Relaxed structures: I41/a SrAu2O4(110) on I-42d ZnSiAs2(110)

2 cells of SrAu2O4(110) on 2 of ZnSiAs2(110), with [1-11] along [1-11]; the film is strained by +1.0% and −4.2% in the plane and +1.8% along its normal. The learned potential PET-MAD placed the film on the substrate, for up to three pairs of terminations. DFT then relaxed up to 6 Å on each side of the interface, with the rest of the substrate held and the rest of the film rigid, and the same atoms of each slab alone.

The interface (48 As, 36 Au, 72 O, 24 Si, 18 Sr and 24 Zn atoms), relaxed in r2SCAN+rVV10:
222
Lattice="6.734 0 0 2.5526 12.8024 0 0 0 57.6" pbc="T T F"
As 1.37 3.942 6.764
As 6.013 10.343 6.764
As 5.725 0.596 7.068
As 3.635 6.998 7.068
Zn 6.029 3.013 7.563
Si 1.563 6.024 7.585
Zn 3.938 9.414 7.563
Si 6.207 12.425 7.585
Zn 2.264 3.272 9.007
Zn 6.907 9.673 9.007
As 2.271 0.794 9.059
Si 4.679 6.389 9.095
As 6.914 7.196 9.059
Si 2.588 12.79 9.095
As 4.592 4.024 9.201
As 2.501 10.425 9.201
Zn 3.385 0.008 11.117
As 5.685 0.818 11.053
Si 5.686 3.183 11.114
As 1.19 3.961 11.13
Zn 1.294 6.41 11.117
As 3.595 7.219 11.053
Si 3.595 9.584 11.114
As 5.833 10.363 11.13
As 4.556 3.96 13.027
As 2.466 10.362 13.027
Zn 0 0 13.077
As 2.293 0.841 13.127
Si 2.322 3.201 13.077
Zn 4.643 6.401 13.077
As 6.936 7.242 13.127
Si 6.965 9.602 13.077
As 1.248 4.041 15.004
As 5.891 10.442 15.004
Si 3.367 0 15.054
As 5.602 0.76 15.104
Zn 5.689 3.201 15.054
Si 1.276 6.401 15.054
As 3.511 7.161 15.104
Zn 3.598 9.602 15.054
Si 0 0 17.031
As 2.235 0.76 16.981
Zn 2.322 3.201 17.031
Si 4.643 6.401 17.031
As 6.878 7.161 16.981
Zn 6.965 9.602 17.031
As 4.615 4.041 17.081
As 2.524 10.442 17.081
Zn 3.367 0 19.008
As 5.66 0.841 18.958
Si 5.689 3.201 19.008
Zn 1.276 6.401 19.008
As 3.569 7.242 18.958
Si 3.598 9.602 19.008
As 1.189 3.96 19.058
As 5.833 10.362 19.058
As 4.556 3.96 20.935
As 2.466 10.362 20.935
Zn 0 0 20.985
As 2.293 0.841 21.035
Si 2.322 3.201 20.985
Zn 4.643 6.401 20.985
As 6.936 7.242 21.035
Si 6.965 9.602 20.985
As 1.248 4.041 22.912
As 5.891 10.442 22.912
Si 3.367 0 22.962
As 5.602 0.76 23.012
Zn 5.689 3.201 22.962
Si 1.276 6.401 22.962
As 3.511 7.161 23.012
Zn 3.598 9.602 22.962
As 2.16 0.809 24.895
Zn 6.965 9.559 24.892
As 2.485 10.416 24.915
Si 9.237 12.773 24.907
Zn 2.342 3.281 25.004
As 4.666 4.048 24.969
Si 4.653 6.396 24.979
As 6.92 7.122 24.951
As 5.462 0.888 26.692
Si 3.636 9.446 26.722
As 5.7 10.53 26.828
Si 5.781 3.234 26.897
Zn 1.445 6.351 26.977
Zn 3.107 0.184 27.075
As 1.321 3.908 27.149
As 3.782 7.139 27.069
Si 7.111 9.315 28.117
As 2.396 10.418 28.465
Zn 6.583 0.096 28.608
As 4.774 3.919 28.823
As 7.249 7.365 29.23
As 2.004 0.908 29.279
Si 2.482 3.265 29.252
Au 6.428 2.303 29.925
Zn 4.952 7.091 29.991
Au 1.909 9.188 30.455
O 2.114 3.872 30.652
O 4.935 12.798 30.749
O 3.475 6.378 30.863
O 3.217 10.339 31.38
Sr 5.599 10.562 31.711
Sr 4.39 4.181 31.821
O 3.918 1.788 31.933
O 5.199 8.072 31.864
O 6.454 2.63 32.136
O 7.687 9.001 32.27
Au 5.578 0.923 32.621
Au 2.241 0.974 32.558
Au 3.491 7.338 32.617
Au 6.865 7.266 32.673
O 7.187 12.002 33.129
O 5.951 5.562 33.187
O 0.549 0.149 33.321
O 1.821 6.502 33.387
Sr 1.105 4.029 33.682
Sr 2.399 10.511 33.734
O 3.665 4.226 34.123
O 4.989 10.619 34.062
O 2.308 1.888 34.334
O 3.58 8.316 34.388
Au 6.122 12.063 34.846
Au 4.18 2.446 34.876
Au 4.839 5.664 34.874
Au 5.455 8.857 34.881
O 6.05 3 35.355
O 7.328 9.398 35.359
O 4.675 0.694 35.676
O 5.946 7.103 35.69
Sr 0.525 0.833 35.946
Sr 1.805 7.248 35.964
O 1.178 4.746 36.24
O 2.454 11.147 36.24
O 3.762 5.734 36.536
O 5.038 12.135 36.536
Au 2.854 4.032 37.071
Au 6.223 4.031 37.071
Au 4.13 10.433 37.071
Au 7.499 10.432 37.071
O 1.946 2.328 37.606
O 3.223 8.729 37.606
O 4.531 3.312 37.896
O 5.807 9.713 37.896
Sr 3.901 0.826 38.175
Sr 5.178 7.227 38.175
O 6.489 0.977 38.446
O 7.765 7.378 38.446
O 6.361 5.074 38.791
O 7.637 11.475 38.791
Au 0.85 2.43 39.292
Au 1.491 5.63 39.296
Au 2.126 8.831 39.292
Au 2.767 12.032 39.296
O 3.355 6.186 39.797
O 4.631 12.587 39.797
O 1.949 3.878 40.139
O 3.225 10.279 40.139
Sr 4.536 4.03 40.411
Sr 5.812 10.431 40.411
O 3.906 1.545 40.685
O 5.183 7.946 40.685
O 6.49 2.533 40.981
O 7.767 8.934 40.981
Au 2.217 0.83 41.516
Au 5.583 0.831 41.515
Au 3.494 7.231 41.516
Au 6.859 7.232 41.515
O 5.952 5.528 42.05
O 7.228 11.93 42.05
O 0.526 0.112 42.341
O 1.802 6.513 42.341
Sr 1.172 4.027 42.62
Sr 2.449 10.428 42.62
O 3.76 4.177 42.891
O 5.036 10.579 42.891
O 2.355 1.873 43.236
O 3.632 8.274 43.236
Au 4.22 2.43 43.741
Au 4.855 5.631 43.737
Au 5.496 8.831 43.741
Au 6.131 12.032 43.737
O 6.083 2.985 44.241
O 7.36 9.386 44.241
O 4.678 0.677 44.584
O 5.954 7.079 44.584
Sr 0.548 0.814 44.889
Sr 1.825 7.215 44.889
O 1.209 4.698 45.133
O 2.485 11.1 45.133
O 3.778 5.707 45.412
O 5.055 12.108 45.412
Au 2.898 3.989 45.96
Au 6.254 3.993 45.987
Au 4.175 10.39 45.96
Au 7.53 10.395 45.987
O 2.022 2.272 46.483
O 3.299 8.673 46.483
O 4.568 3.278 46.809
O 5.845 9.679 46.809
Sr 3.931 0.749 47.077
Sr 5.207 7.15 47.077
O 6.551 0.897 47.33
O 7.827 7.298 47.33
O 6.421 4.997 47.704
O 7.697 11.398 47.704
Au 0.927 2.33 48.173
Au 1.599 5.546 48.157
Au 2.203 8.732 48.173
Au 2.875 11.947 48.157
O 3.443 6.148 48.465
O 4.719 12.549 48.465
O 2.08 3.766 48.935
O 3.356 10.167 48.935
Sr 4.587 4.227 49.379
Sr 5.863 10.628 49.379
O 6.413 2.423 49.706
O 7.689 8.824 49.706
Au 5.394 0.878 50.225
Au 6.67 7.279 50.225
O 5.604 5.898 50.835
O 6.881 12.299 50.835

The strained slab of I41/a SrAu2O4(110) alone (36 Au, 72 O and 18 Sr atoms), relaxed in r2SCAN+rVV10:
126
Lattice="6.734 0 0 2.5526 12.8024 0 0 0 33.6" pbc="T T F"
Au 1.094 2.234 6.769
Au 2.37 8.636 6.768
O 1.73 0.265 6.922
O 3.006 6.666 6.922
O 1.672 4.052 7.137
O 2.948 10.453 7.137
Sr 4.125 4.293 7.565
Sr 5.402 10.694 7.565
O 3.764 1.78 7.982
O 6.242 2.729 7.954
O 5.041 8.181 7.982
O 7.518 9.131 7.953
Au 5.473 0.984 8.603
Au 6.749 7.386 8.603
Au 2.133 0.921 8.788
Au 3.409 7.322 8.788
O 5.846 5.676 9.125
O 7.122 12.077 9.125
O 0.389 0.218 9.483
O 1.665 6.619 9.484
Sr 1.041 4.137 9.693
Sr 2.317 10.538 9.693
O 3.699 4.253 10.027
O 4.975 10.655 10.027
O 2.286 1.951 10.512
O 3.562 8.352 10.512
Au 4.166 2.504 10.902
Au 4.809 5.706 10.859
Au 5.442 8.905 10.902
Au 6.085 12.107 10.859
O 6.046 3.047 11.348
O 7.322 9.448 11.348
O 4.633 0.743 11.712
O 5.91 7.144 11.712
Sr 0.487 0.875 12.011
Sr 1.764 7.277 12.011
O 1.162 4.768 12.255
O 2.438 11.169 12.255
O 3.746 5.756 12.552
O 5.022 12.157 12.552
Au 2.838 4.054 13.086
Au 6.207 4.053 13.086
Au 4.114 10.455 13.086
Au 7.483 10.454 13.086
O 1.931 2.35 13.621
O 3.207 8.751 13.621
O 4.515 3.334 13.912
O 5.792 9.736 13.912
Sr 3.885 0.848 14.191
Sr 5.162 7.249 14.191
O 6.473 0.999 14.461
O 7.749 7.4 14.461
O 6.345 5.096 14.807
O 7.621 11.497 14.807
Au 0.834 2.452 15.308
Au 1.475 5.653 15.311
Au 2.11 8.854 15.308
Au 2.751 12.054 15.311
O 3.339 6.208 15.812
O 4.615 12.609 15.812
O 1.933 3.9 16.155
O 3.21 10.302 16.155
Sr 4.52 4.052 16.426
Sr 5.797 10.454 16.426
O 3.891 1.568 16.7
O 5.167 7.969 16.7
O 6.475 2.556 16.997
O 7.751 8.957 16.997
Au 2.202 0.853 17.531
Au 5.567 0.853 17.531
Au 3.478 7.254 17.531
Au 6.843 7.255 17.531
O 5.936 5.551 18.066
O 7.212 11.952 18.066
O 0.51 0.134 18.356
O 1.787 6.535 18.356
Sr 1.157 4.049 18.635
Sr 2.433 10.45 18.635
O 3.744 4.2 18.906
O 5.02 10.601 18.906
O 2.34 1.895 19.251
O 3.616 8.296 19.251
Au 4.204 2.452 19.756
Au 4.839 5.653 19.752
Au 5.48 8.853 19.756
Au 6.115 12.054 19.752
O 6.068 3.007 20.257
O 7.344 9.408 20.257
O 4.662 0.7 20.599
O 5.939 7.101 20.599
Sr 0.533 0.837 20.905
Sr 1.809 7.238 20.905
O 1.193 4.721 21.148
O 2.47 11.122 21.148
O 3.763 5.729 21.427
O 5.039 12.131 21.427
Au 2.883 4.011 21.976
Au 6.238 4.016 22.002
Au 4.159 10.412 21.976
Au 7.514 10.417 22.002
O 2.006 2.294 22.498
O 3.283 8.695 22.498
O 4.553 3.3 22.824
O 5.829 9.701 22.824
Sr 3.915 0.771 23.093
Sr 5.191 7.172 23.093
O 6.535 0.92 23.345
O 7.811 7.321 23.345
O 6.405 5.019 23.72
O 7.682 11.42 23.72
Au 0.911 2.353 24.189
Au 1.583 5.568 24.173
Au 2.188 8.754 24.189
Au 2.859 11.969 24.173
O 3.427 6.17 24.48
O 4.703 12.571 24.48
O 2.064 3.788 24.951
O 3.341 10.189 24.951
Sr 4.571 4.25 25.394
Sr 5.848 10.651 25.394
O 6.397 2.445 25.721
O 7.674 8.846 25.721
Au 5.378 0.901 26.241
Au 6.655 7.302 26.241
O 5.589 5.92 26.851
O 6.865 12.321 26.851
